Relaxed structures: P63/mmc PtSn(10-11) on P42/mnm TiO2(100)

3 cells of PtSn(10-11) on 6 of TiO2(100), with [01-1-1] along [001]; the film is strained by +3.5% and −2.8% in the plane and −0.1% along its normal. The learned potential PET-MAD placed the film on the substrate, for up to three pairs of terminations. DFT then relaxed up to 6 Å on each side of the interface, with the rest of the substrate held and the rest of the film rigid, and the same atoms of each slab alone.

The interface (96 O, 24 Pt, 24 Sn and 48 Ti atoms), relaxed in r2SCAN+rVV10:
192
Lattice="8.8722 0 0 0 9.175 0 0 0 44.8" pbc="T T F"
O 2.956 1.715 7.272
O 5.913 1.715 7.272
O 8.87 1.715 7.272
O 2.956 6.302 7.272
O 5.913 6.302 7.272
O 8.87 6.302 7.272
Ti 1.475 2.211 8.247
Ti 4.433 2.211 8.247
Ti 7.39 2.211 8.247
Ti 1.475 6.798 8.247
Ti 4.433 6.798 8.247
Ti 7.39 6.798 8.247
O 0.003 3.413 9.029
O 2.96 3.413 9.029
O 5.918 3.413 9.029
O 0.003 8 9.029
O 2.96 8 9.029
O 5.918 8 9.029
O 1.48 1.005 9.615
O 4.437 1.005 9.615
O 7.394 1.005 9.615
O 1.48 5.592 9.615
O 4.437 5.592 9.615
O 7.394 5.592 9.615
Ti 2.948 4.555 10.489
Ti 5.905 4.555 10.489
Ti 8.863 4.555 10.489
Ti 2.948 9.142 10.489
Ti 5.905 9.142 10.489
Ti 8.863 9.142 10.489
O 1.478 3.74 11.384
O 4.436 3.74 11.384
O 7.393 3.74 11.384
O 1.478 8.327 11.384
O 4.436 8.327 11.384
O 7.393 8.327 11.384
O 0.001 1.45 11.898
O 2.958 1.45 11.898
O 5.915 1.45 11.898
O 0.001 6.037 11.898
O 2.958 6.037 11.898
O 5.915 6.037 11.898
Ti 1.479 2.294 12.802
Ti 4.436 2.294 12.802
Ti 7.394 2.294 12.802
Ti 1.479 6.881 12.802
Ti 4.436 6.881 12.802
Ti 7.394 6.881 12.802
O 0 3.192 13.7
O 2.957 3.192 13.7
O 5.915 3.192 13.7
O 0 7.779 13.7
O 2.957 7.779 13.7
O 5.915 7.779 13.7
O 1.479 0.898 14.198
O 4.436 0.898 14.198
O 7.394 0.898 14.198
O 1.479 5.485 14.198
O 4.436 5.485 14.198
O 7.394 5.485 14.198
Ti 0 0 15.096
Ti 2.957 0 15.096
Ti 5.915 0 15.096
Ti 0 4.588 15.096
Ti 2.957 4.588 15.096
Ti 5.915 4.588 15.096
O 1.479 3.689 15.994
O 4.436 3.689 15.994
O 7.394 3.689 15.994
O 1.479 8.277 15.994
O 4.436 8.277 15.994
O 7.394 8.277 15.994
O 0 1.396 16.492
O 2.957 1.396 16.492
O 5.915 1.396 16.492
O 0 5.983 16.492
O 2.957 5.983 16.492
O 5.915 5.983 16.492
Ti 1.479 2.294 17.39
Ti 4.436 2.294 17.39
Ti 7.394 2.294 17.39
Ti 1.479 6.881 17.39
Ti 4.436 6.881 17.39
Ti 7.394 6.881 17.39
O 0 3.192 18.288
O 2.957 3.192 18.288
O 5.915 3.192 18.288
O 0 7.779 18.288
O 2.957 7.779 18.288
O 5.915 7.779 18.288
O 1.479 0.898 18.785
O 4.436 0.898 18.785
O 7.394 0.898 18.785
O 1.479 5.485 18.785
O 4.436 5.485 18.785
O 7.394 5.485 18.785
Ti 0 0 19.683
Ti 2.957 0 19.683
Ti 5.915 0 19.683
Ti 0 4.588 19.683
Ti 2.957 4.588 19.683
Ti 5.915 4.588 19.683
O 1.485 3.705 20.626
O 4.43 3.707 20.625
O 7.392 3.701 20.618
O 1.472 8.302 20.589
O 4.44 8.299 20.586
O 7.395 8.297 20.604
O 0.001 1.403 21.148
O 2.953 6.016 21.078
O 5.931 5.991 21.111
O 8.858 5.993 21.116
O 2.955 1.394 21.162
O 5.914 1.4 21.15
Ti 1.473 6.89 21.93
Ti 4.439 6.872 21.922
Ti 1.474 2.288 22.001
Ti 4.439 2.293 21.981
Ti 7.398 2.286 21.999
Ti 7.396 6.904 21.95
O 0.014 3.301 22.934
O 5.895 3.294 22.936
O -0.001 7.885 22.896
O 2.956 7.893 22.851
O 5.912 7.881 22.866
O 2.959 3.276 22.985
O 1.497 5.673 23.406
O 4.422 5.662 23.403
O 1.461 1.052 23.539
O 4.439 1.075 23.531
O 7.404 1.057 23.521
O 7.381 5.705 23.523
Ti 2.946 4.641 24.167
Ti 5.946 4.581 24.207
Ti 8.845 4.578 24.224
Ti 2.978 9.11 24.179
Ti 5.896 9.084 24.216
Ti 8.855 9.11 24.231
O 7.383 3.887 25.189
O 4.428 8.427 25.192
O 1.485 4.247 25.344
O 1.486 8.43 25.289
O 7.383 8.489 25.302
O 4.433 4.318 25.431
Sn 7.73 2.042 27.31
Sn 4.769 5.097 27.419
Sn 7.16 7.53 27.409
Sn 1.803 8.221 27.404
Pt 7.445 4.902 27.469
Pt 4.51 7.867 27.478
Sn 4.136 1.383 27.64
Pt 1.526 1.739 27.578
Sn 1.163 4.343 27.561
Pt 2.73 6.096 28.75
Pt 5.809 3.074 28.853
Pt 8.68 9.155 28.863
Sn 7.449 4.875 30.149
Sn 4.474 7.897 30.126
Sn 1.467 1.758 30.233
Pt 4.181 1.493 30.402
Pt 1.27 4.529 30.448
Pt 7.159 7.603 30.442
Sn 6.865 1.157 30.552
Sn 3.921 4.209 30.551
Sn 0.963 7.239 30.565
Pt 5.54 5.96 31.834
Pt 2.616 8.996 31.841
Pt 8.492 2.927 31.875
Sn 4.193 1.609 33.149
Sn 1.236 4.667 33.149
Sn 7.151 7.725 33.149
Pt 6.891 1.288 33.332
Pt 3.934 4.347 33.332
Pt 0.976 7.405 33.332
Sn 0.714 0.965 33.522
Sn 6.629 4.023 33.522
Sn 3.672 7.081 33.522
Pt 2.316 2.737 34.794
Pt 8.23 5.795 34.794
Pt 5.273 8.853 34.794
Sn 6.893 1.429 36.106
Sn 3.936 4.487 36.106
Sn 0.979 7.546 36.106
Pt 0.72 1.103 36.228
Pt 6.635 4.162 36.228
Pt 3.678 7.22 36.228
Sn 3.366 0.727 36.577
Sn 0.409 3.785 36.577
Sn 6.324 6.843 36.577
Pt 4.953 2.499 37.496
Pt 1.995 5.557 37.496
Pt 7.91 8.616 37.496

The strained slab of P63/mmc PtSn(10-11) alone (24 Pt and 24 Sn atoms), relaxed in r2SCAN+rVV10:
48
Lattice="8.8722 0 0 0 9.175 0 0 0 24" pbc="T T F"
Sn 7.733 2.032 6.916
Sn 4.776 5.09 6.916
Sn 1.818 8.148 6.916
Sn 4.192 1.312 7.215
Pt 1.591 1.745 7.197
Sn 1.235 4.37 7.215
Pt 7.505 4.803 7.197
Sn 7.15 7.428 7.215
Pt 4.548 7.861 7.197
Pt 8.743 0.022 8.49
Pt 5.785 3.081 8.49
Pt 2.828 6.139 8.49
Sn 1.509 1.778 9.851
Sn 7.424 4.836 9.851
Sn 4.466 7.895 9.851
Pt 4.21 1.472 10.028
Pt 1.253 4.53 10.028
Pt 7.167 7.588 10.028
Sn 6.889 1.151 10.173
Sn 3.932 4.21 10.173
Sn 0.975 7.268 10.173
Pt 8.522 2.911 11.51
Pt 5.565 5.969 11.511
Pt 2.608 9.027 11.51
Sn 4.205 1.615 12.777
Sn 1.248 4.673 12.777
Sn 7.163 7.732 12.777
Pt 6.903 1.295 12.959
Pt 3.946 4.353 12.959
Pt 0.989 7.412 12.959
Sn 0.727 0.971 13.149
Sn 6.641 4.029 13.149
Sn 3.684 7.088 13.149
Pt 2.328 2.743 14.421
Pt 8.243 5.801 14.421
Pt 5.285 8.86 14.421
Sn 6.906 1.436 15.734
Sn 3.948 4.494 15.734
Sn 0.991 7.552 15.734
Pt 0.733 1.11 15.855
Pt 6.647 4.168 15.855
Pt 3.69 7.226 15.855
Sn 3.379 0.733 16.204
Sn 0.421 3.792 16.204
Sn 6.336 6.85 16.204
Pt 4.965 2.506 17.123
Pt 2.008 5.564 17.123
Pt 7.923 8.622 17.123

The interface (96 O, 24 Pt, 24 Sn and 48 Ti atoms), relaxed in r2SCAN+rVV10:
192
Lattice="8.8722 0 0 0 9.175 0 0 0 43.2" pbc="T T F"
O 2.956 1.715 6.578
O 5.913 1.715 6.578
O 8.87 1.715 6.578
O 2.956 6.302 6.578
O 5.913 6.302 6.578
O 8.87 6.302 6.578
Ti 1.475 2.211 7.553
Ti 4.433 2.211 7.553
Ti 7.39 2.211 7.553
Ti 1.475 6.798 7.553
Ti 4.433 6.798 7.553
Ti 7.39 6.798 7.553
O 0.003 3.413 8.335
O 2.96 3.413 8.335
O 5.918 3.413 8.335
O 0.003 8 8.335
O 2.96 8 8.335
O 5.918 8 8.335
O 1.48 1.005 8.921
O 4.437 1.005 8.921
O 7.394 1.005 8.921
O 1.48 5.592 8.921
O 4.437 5.592 8.921
O 7.394 5.592 8.921
Ti 2.948 4.555 9.795
Ti 5.905 4.555 9.795
Ti 8.863 4.555 9.795
Ti 2.948 9.142 9.795
Ti 5.905 9.142 9.795
Ti 8.863 9.142 9.795
O 1.478 3.74 10.69
O 4.436 3.74 10.69
O 7.393 3.74 10.69
O 1.478 8.327 10.69
O 4.436 8.327 10.69
O 7.393 8.327 10.69
O 0.001 1.45 11.203
O 2.958 1.45 11.203
O 5.915 1.45 11.203
O 0.001 6.037 11.203
O 2.958 6.037 11.203
O 5.915 6.037 11.203
Ti 1.479 2.294 12.108
Ti 4.436 2.294 12.108
Ti 7.394 2.294 12.108
Ti 1.479 6.881 12.108
Ti 4.436 6.881 12.108
Ti 7.394 6.881 12.108
O 0 3.192 13.006
O 2.957 3.192 13.006
O 5.915 3.192 13.006
O 0 7.779 13.006
O 2.957 7.779 13.006
O 5.915 7.779 13.006
O 1.479 0.898 13.504
O 4.436 0.898 13.504
O 7.394 0.898 13.504
O 1.479 5.485 13.504
O 4.436 5.485 13.504
O 7.394 5.485 13.504
Ti 0 0 14.402
Ti 2.957 0 14.402
Ti 5.915 0 14.402
Ti 0 4.588 14.402
Ti 2.957 4.588 14.402
Ti 5.915 4.588 14.402
O 1.479 3.689 15.3
O 4.436 3.689 15.3
O 7.394 3.689 15.3
O 1.479 8.277 15.3
O 4.436 8.277 15.3
O 7.394 8.277 15.3
O 0 1.396 15.798
O 2.957 1.396 15.798
O 5.915 1.396 15.798
O 0 5.983 15.798
O 2.957 5.983 15.798
O 5.915 5.983 15.798
Ti 1.479 2.294 16.696
Ti 4.436 2.294 16.696
Ti 7.394 2.294 16.696
Ti 1.479 6.881 16.696
Ti 4.436 6.881 16.696
Ti 7.394 6.881 16.696
O 0 3.192 17.593
O 2.957 3.192 17.593
O 5.915 3.192 17.593
O 0 7.779 17.593
O 2.957 7.779 17.593
O 5.915 7.779 17.593
O 1.479 0.898 18.091
O 4.436 0.898 18.091
O 7.394 0.898 18.091
O 1.479 5.485 18.091
O 4.436 5.485 18.091
O 7.394 5.485 18.091
Ti 0 0 18.989
Ti 2.957 0 18.989
Ti 5.915 0 18.989
Ti 0 4.588 18.989
Ti 2.957 4.588 18.989
Ti 5.915 4.588 18.989
O 1.474 3.719 19.92
O 4.436 3.72 19.91
O 7.396 3.722 19.915
O 1.479 8.311 19.884
O 4.438 8.309 19.887
O 7.39 8.315 19.884
O 5.917 1.429 20.44
O 0.005 6.029 20.394
O 2.957 6.014 20.411
O 5.907 6.014 20.405
O 0.005 1.417 20.461
O 2.945 1.416 20.458
Ti 4.438 2.27 21.309
Ti 7.393 2.279 21.323
Ti 1.473 6.9 21.271
Ti 4.43 6.876 21.259
Ti 7.402 6.876 21.265
Ti 1.472 2.256 21.352
O 2.974 7.907 22.122
O 5.908 7.888 22.149
O 8.858 7.898 22.138
O 2.95 3.303 22.212
O 5.929 3.308 22.227
O 8.861 3.295 22.248
O 1.473 5.688 22.73
O 7.395 5.689 22.723
O 4.437 1.091 22.774
O 7.392 1.083 22.802
O 4.433 5.71 22.788
O 1.471 1.096 22.875
Ti 0.026 4.589 23.537
Ti 2.935 4.559 23.521
Ti 5.901 4.608 23.512
Ti 2.974 9.077 23.545
Ti 5.897 9.076 23.533
Ti 8.829 9.079 23.573
O 1.507 8.169 24.326
O 4.438 3.999 24.526
O 4.429 8.515 24.516
O 7.358 8.466 24.491
O 1.471 4.105 24.578
O 7.401 4.212 24.675
Pt 4.138 2.698 26.225
Pt 7.061 5.739 26.165
Pt 1.22 9.071 26.16
Sn 5.707 0.987 27.349
Sn 2.772 7.176 27.345
Sn 8.649 4.062 27.49
Pt 8.404 1.343 27.598
Pt 2.457 4.453 27.564
Pt 5.49 7.396 27.596
Sn 8.134 7.81 27.601
Sn 2.26 1.728 27.726
Sn 5.127 4.701 27.72
Pt 6.743 2.954 29.022
Pt 0.849 6.093 28.969
Pt 3.826 9.041 29.018
Sn 8.385 1.218 30.303
Sn 2.461 4.3 30.276
Sn 5.445 7.32 30.302
Pt 2.214 1.565 30.448
Pt 5.155 4.598 30.479
Pt 8.113 7.679 30.453
Sn 4.885 1.851 30.648
Sn 7.848 4.942 30.65
Sn 1.92 7.995 30.654
Pt 6.501 0.103 31.938
Pt 0.586 3.161 31.938
Pt 3.543 6.22 31.938
Sn 2.191 1.411 33.226
Sn 5.148 4.469 33.226
Sn 8.105 7.528 33.226
Pt 4.889 1.728 33.393
Pt 7.846 4.786 33.393
Pt 1.932 7.845 33.393
Sn 7.601 2.027 33.616
Sn 1.686 5.085 33.616
Sn 4.643 8.143 33.616
Pt 0.364 0.245 34.961
Pt 3.322 3.304 34.961
Pt 6.279 6.362 34.961
Sn 4.931 1.539 36.178
Sn 7.888 4.597 36.178
Sn 1.973 7.655 36.178
Pt 7.53 1.975 36.281
Pt 1.615 5.034 36.281
Pt 4.572 8.092 36.281
Sn 1.373 2.262 36.538
Sn 4.331 5.32 36.538
Sn 7.288 8.379 36.538

The strained slab of P63/mmc PtSn(10-11) alone (24 Pt and 24 Sn atoms), relaxed in r2SCAN+rVV10:
48
Lattice="8.8722 0 0 0 9.175 0 0 0 24" pbc="T T F"
Pt 4.172 2.719 6.925
Pt 7.129 5.777 6.925
Pt 1.215 8.835 6.925
Sn 5.732 0.967 7.944
Sn 8.689 4.025 7.944
Sn 2.775 7.083 7.943
Pt 8.393 1.329 8.164
Pt 2.478 4.388 8.165
Pt 5.436 7.446 8.164
Sn 2.22 1.653 8.282
Sn 5.178 4.712 8.282
Sn 8.136 7.77 8.282
Pt 6.793 2.946 9.624
Pt 0.878 6.005 9.623
Pt 3.835 9.063 9.623
Sn 8.405 1.199 10.878
Sn 2.49 4.257 10.878
Sn 5.448 7.316 10.878
Pt 2.217 1.542 11.031
Pt 5.174 4.601 11.031
Pt 8.132 7.659 11.031
Sn 4.901 1.856 11.226
Sn 7.858 4.914 11.226
Sn 1.943 7.973 11.226
Pt 6.514 0.087 12.518
Pt 0.6 3.145 12.518
Pt 3.557 6.204 12.518
Sn 2.204 1.395 13.806
Sn 5.161 4.453 13.806
Sn 8.119 7.512 13.806
Pt 4.902 1.712 13.974
Pt 7.86 4.771 13.974
Pt 1.945 7.829 13.974
Sn 7.614 2.011 14.196
Sn 1.699 5.069 14.196
Sn 4.657 8.127 14.196
Pt 0.378 0.229 15.541
Pt 3.335 3.288 15.541
Pt 6.293 6.346 15.541
Sn 4.944 1.523 16.758
Sn 7.901 4.581 16.758
Sn 1.986 7.64 16.758
Pt 7.543 1.959 16.861
Pt 1.629 5.018 16.861
Pt 4.586 8.076 16.861
Sn 1.387 2.246 17.118
Sn 4.344 5.304 17.118
Sn 7.302 8.363 17.118
